Relaxed structures: Pb3Sr on amorphous HfO2

The learned potential PET-MAD made the oxide and the electrode by melting and quenching. DFT then relaxed the atoms toward forces of 0.1 eV/Å.

A periodic stack of oxide and electrode (Hf42O84Pb25Sr8), relaxed in r2SCAN:
159
Lattice="10.5 0 0 0 10.5 0 0 0 26.3406" pbc="T T T"
O 5.246 3.659 0.226
O 0.667 9.183 0.174
Hf 0.932 0.68 0.431
O 6.64 5.694 0.486
O 3.11 7.528 0.497
Hf 4.546 5.818 0.61
O 9.24 7.463 0.605
O 7.305 9.263 0.65
O 9.267 0.534 0.77
Hf 3.533 2.942 1.116
Hf 7.65 3.966 1.102
Hf 1.033 7.443 1.187
Hf 7.347 7.422 1.328
O 5.274 0.751 1.428
O 1.604 3.539 1.62
O 2.453 10.307 1.663
Hf 4.119 9.242 1.78
O 5.364 7.441 2.05
O 9.403 3.443 2.208
O 3.906 4.768 2.179
O 0.569 1.075 2.441
O 7.235 2.481 2.518
O 0.441 5.99 2.515
O 0.028 8.494 2.64
Hf 9.083 1.296 2.826
O 7.19 5.203 2.874
O 3.94 2.314 2.969
O 2.655 8.165 2.99
O 7.493 0.11 3.332
O 7.942 7.714 3.26
Hf 5.763 1.325 3.361
Hf 0.486 4.088 3.391
Hf 1.199 9.905 3.456
O 4.622 10.017 3.612
Hf 9.794 7.149 4.072
Hf 3.705 4.028 4.169
Hf 6.261 6.764 4.214
O 9.835 10.343 4.338
O 1.806 2.81 4.377
O 5.731 3.207 4.516
Hf 7.792 3.99 4.458
O 2.012 5.215 4.465
O 4.471 5.962 4.494
O 9.311 2.512 4.624
O 9.582 5.16 4.551
Hf 2.699 7.072 4.662
O 0.91 7.917 5.026
Hf 7.91 9.711 5.14
O 2.325 10.462 5.088
O 6.173 8.5 5.293
O 6.163 0.667 5.436
O 7.116 5.632 5.517
Hf 4.456 9.762 5.612
O 8.901 8.023 5.754
Hf 2.294 1.785 5.989
O 3.724 3.32 6.134
O 3.507 8.134 6.102
O 7.477 3.088 6.346
Hf 5.494 2.35 6.506
O 8.572 0.162 6.813
O 4.02 0.871 6.792
Hf 9.148 2.018 6.777
O 0.61 1.553 6.904
Sr 0.347 9.371 6.926
Sr 8.019 6.379 7.66
Pb 5.876 2.538 9.417
Pb 8.994 3.449 9.555
Pb 6.014 7.983 10.086
Pb 1.218 0.434 10.195
Pb 0.341 7.676 10.249
Sr 8.157 0.095 10.335
Pb 4.643 0.111 10.704
Pb 6.288 5.099 10.912
Pb 3.364 6.66 11.039
Sr 3.47 3.069 11.921
Pb 10.215 2.185 12.239
Pb 8.399 7.596 12.163
Pb 2.225 9.172 12.561
Sr 0.459 5.437 12.915
Pb 7.645 3.607 13.482
Pb 5.577 1.264 13.809
Sr 5.441 7.956 13.845
Pb 8.513 10.489 13.853
Pb 1.77 2.738 14.896
Pb 3.505 5.395 15.107
Pb 8.717 6.112 15.319
Pb 1.248 7.562 15.395
Pb 2.198 10.383 15.749
Pb 7.395 2.244 16.512
Pb 5.334 10.357 16.482
Pb 9.56 10.494 16.733
Pb 0.813 4.812 16.801
Pb 6.34 5.4 16.896
Pb 7.431 8.366 17.241
Sr 4.082 2.95 17.666
Sr 3.725 7.553 17.877
O 3.673 4.934 19.417
O 1.505 0.052 19.477
O 1.634 7.141 19.478
O 4.163 1.768 19.831
Hf 1.802 5.148 19.797
O 9.239 8.435 20.004
Hf 0.81 8.829 20.216
O 4.666 7.584 20.297
O 1.442 3.06 20.353
Hf 5.259 5.587 20.512
Hf 2.43 1.287 20.697
O 7.822 1.278 20.771
O 6.185 3.68 20.768
O 6.072 10.018 21.004
Hf 5.854 1.617 21.119
O 9.63 4.717 21.106
Hf 8.248 9.845 21.135
O 7.102 5.952 21.406
Hf 9.102 6.782 21.404
Hf 4.418 9.077 21.569
O 2.347 9.362 21.587
O 1.952 5.101 21.853
O 0.344 7.587 21.904
O 10.152 10.064 21.879
Hf 7.76 4.01 22.124
O 4.089 0.782 22.174
Hf 0.589 3.576 22.234
O 7.785 8.198 22.284
O 4.59 5.784 22.368
O 1.659 1.821 22.625
O 6.647 2.34 22.924
O 9.303 2.891 23.105
O 8.844 5.823 23.214
O 5.047 8.414 23.309
Hf 0.825 9.11 23.309
Hf 6.469 6.816 23.397
Hf 2.995 5.352 23.677
O 3.905 3.384 23.789
O 6.705 4.749 23.772
O 2.256 7.276 23.86
Hf 3.153 1.394 23.978
O 1.186 4.247 24.083
O 2.575 9.923 24.294
O 9.971 8.133 24.389
Hf 5.746 3.177 24.573
O 7.846 0.046 24.733
O 10.435 0.192 24.667
Hf 9.053 1.736 24.741
O 5.041 1.221 24.787
O 4.669 6.394 24.89
Hf 3.66 8.255 24.895
O 7.465 7.373 25.041
Hf 9.241 6.334 25.088
O 0.021 2.403 25.891
O 7.374 2.399 25.865
Hf 9.128 9.326 25.863
O 2.57 1.797 25.981
O 2.94 4.724 26.006
O 0.66 6.198 25.972
Hf 6.27 0.292 26.079
Hf 0.895 4.206 26.144
O 9.12 4.585 26.122
O 4.829 9.345 26.148

A periodic stack of oxide and electrode (Hf42O84Pb25Sr8), relaxed in r2SCAN:
159
Lattice="10.5 0 0 0 10.5 0 0 0 26.7088" pbc="T T T"
Hf 3.476 8.829 0
Hf 8.522 4.135 0.062
Hf 6.204 1.466 0.153
Hf 8.475 8.973 0.169
Hf 5.839 6.251 0.328
O 2.213 0.047 0.471
O 10.04 7.712 0.542
O 4.719 10.236 0.91
O 1.74 5.079 1.006
O 7.916 2.341 1.121
O 2.042 7.71 1.131
O 7.255 10.411 1.094
O 7.047 7.828 1.229
O 4.306 5.12 1.31
O 7.097 4.9 1.429
O 2.803 2.784 1.458
O 0.185 1.936 1.55
O 4.522 7.724 1.678
O 9.676 4.507 1.828
O 9.656 9.862 1.787
O 5.204 2.054 1.89
Hf 3.192 0.743 2.147
Hf 8.754 1.006 2.353
Hf 1.023 3.611 2.399
Hf 3.095 6.456 2.418
Hf 0.323 8.312 2.442
Hf 5.949 9.241 2.378
Hf 4.707 3.706 2.862
O 1.748 9.83 2.924
Hf 8.082 5.344 3.15
O 1.198 6.599 3.224
O 9.137 7.125 3.245
O 7.309 0.014 3.484
O 2.857 4.503 3.486
O 4.32 10.089 3.457
O 5.855 5.22 3.583
O 2.201 1.756 3.737
O 9.706 1.212 4.221
O 8.448 3.763 4.224
O 6.025 8.371 4.343
O 3.493 6.984 4.385
O 10.366 9.04 4.422
O 0.635 3.97 4.527
Hf 1.056 0.18 4.64
O 4.673 2.844 4.675
Hf 1.606 5.806 5.048
O 7.676 6.268 5.156
Hf 5.692 6.338 5.295
Hf 9.159 7.637 5.257
Hf 4.125 9.033 5.303
Hf 7.058 10.33 5.427
Hf 9.525 2.764 5.502
Hf 2.684 2.932 5.465
O 7.4 1.763 5.794
O 2.385 9.854 5.887
O 0.098 6.566 5.988
O 1.012 1.821 6.102
O 5.279 10.426 6.161
O 2.644 4.742 6.335
O 8.218 9.041 6.41
Hf 5.704 2.765 6.52
O 5.562 4.734 6.528
O 4.724 7.548 6.596
O 3.805 2.254 6.988
Sr 2.224 0.777 8.192
Sr 3.912 5.871 8.263
Pb 8.528 2.863 8.464
Pb 0.633 7.409 8.898
Sr 8.033 8.986 8.912
Pb 8.714 5.538 10.099
Pb 4.849 9.895 10.18
Pb 3.321 3.444 10.613
Sr 6.348 2.572 10.925
Pb 0.147 9.797 10.925
Pb 5.88 6.993 11.131
Pb 1.274 5.28 11.396
Pb 2.614 8.02 11.468
Sr 10.128 2.439 11.773
Pb 2.831 0.799 12.144
Pb 7.332 9.83 12.151
Sr 9.387 7.228 13.026
Sr 4.237 4.814 13.737
Pb 7.759 4.147 14.05
Sr 4.468 9.089 14.198
Pb 10.489 0.071 14.642
Pb 1.065 3.438 14.718
Pb 5.999 1.649 14.883
Pb 1.706 6.647 15.113
Pb 7.696 9.621 15.614
Pb 2.903 1.271 15.819
Pb 6.989 6.623 15.775
Pb 8.915 2.351 16.318
Pb 9.783 5.522 16.739
Pb 4.14 7.08 16.943
Pb 1.671 9.182 16.914
Pb 6.03 3.96 17.051
Pb 2.684 4.338 17.214
O 0.409 7.041 19.914
Hf 0.993 8.918 20.029
O 2.948 8.992 20.207
O 3.291 3.237 20.437
O 9.299 2.781 20.48
O 1.038 0.65 20.569
O 4.591 0.681 20.566
O 4.481 6.199 20.582
O 9.563 9.446 20.638
O 7.644 0.583 20.806
O 6.356 8.116 20.757
O 6.488 3.622 21.024
Hf 2.756 1.482 21.138
O 8.258 5.764 21.091
Hf 4.616 9.129 21.229
Hf 9.633 1.024 21.287
Hf 3.303 4.897 21.432
Hf 6.109 1.679 21.489
Hf 6.216 6.066 21.614
Hf 10.431 6.518 21.727
Hf 8.393 3.852 21.847
Hf 7.914 9.081 21.791
O 1.471 5.207 22.237
O 1.152 8.174 22.173
O 3.089 0.069 22.576
O 6.085 10.043 22.571
O 4.683 4.896 22.811
O 9.162 7.675 22.809
O 2.117 2.559 22.871
O 8.849 0.002 23.03
O 9.857 2.368 22.971
O 4.101 8.229 22.969
O 4.73 2.153 23.082
O 7.288 2.372 23.079
O 9.691 5.011 23.154
O 6.641 7.411 23.166
O 7.12 4.94 23.338
Hf 2.281 8.954 23.598
Hf 0.747 3.731 23.861
Hf 5.706 3.656 24.153
Hf 8.27 6.409 24.201
Hf 3.238 1.312 24.304
Hf 8.496 1.392 24.443
Hf 5.841 8.981 24.354
O 1.446 0.146 24.59
O 3.968 9.932 24.969
O 1.904 4.993 25.139
O 6.713 0.279 25.198
O 7.773 8.255 25.175
O 2.033 7.873 25.312
O 1.94 2.517 25.472
O 9.859 2.764 25.506
O 7.147 2.911 25.587
O 4.827 4.846 25.62
O 4.503 2.305 25.717
O 9.779 5.583 25.658
O 7.32 5.634 25.844
O 5.024 7.752 25.838
O 9.421 0.146 25.918
Hf 0.656 1.092 26.317
Hf 0.955 6.446 26.346
Hf 3.185 3.962 26.433
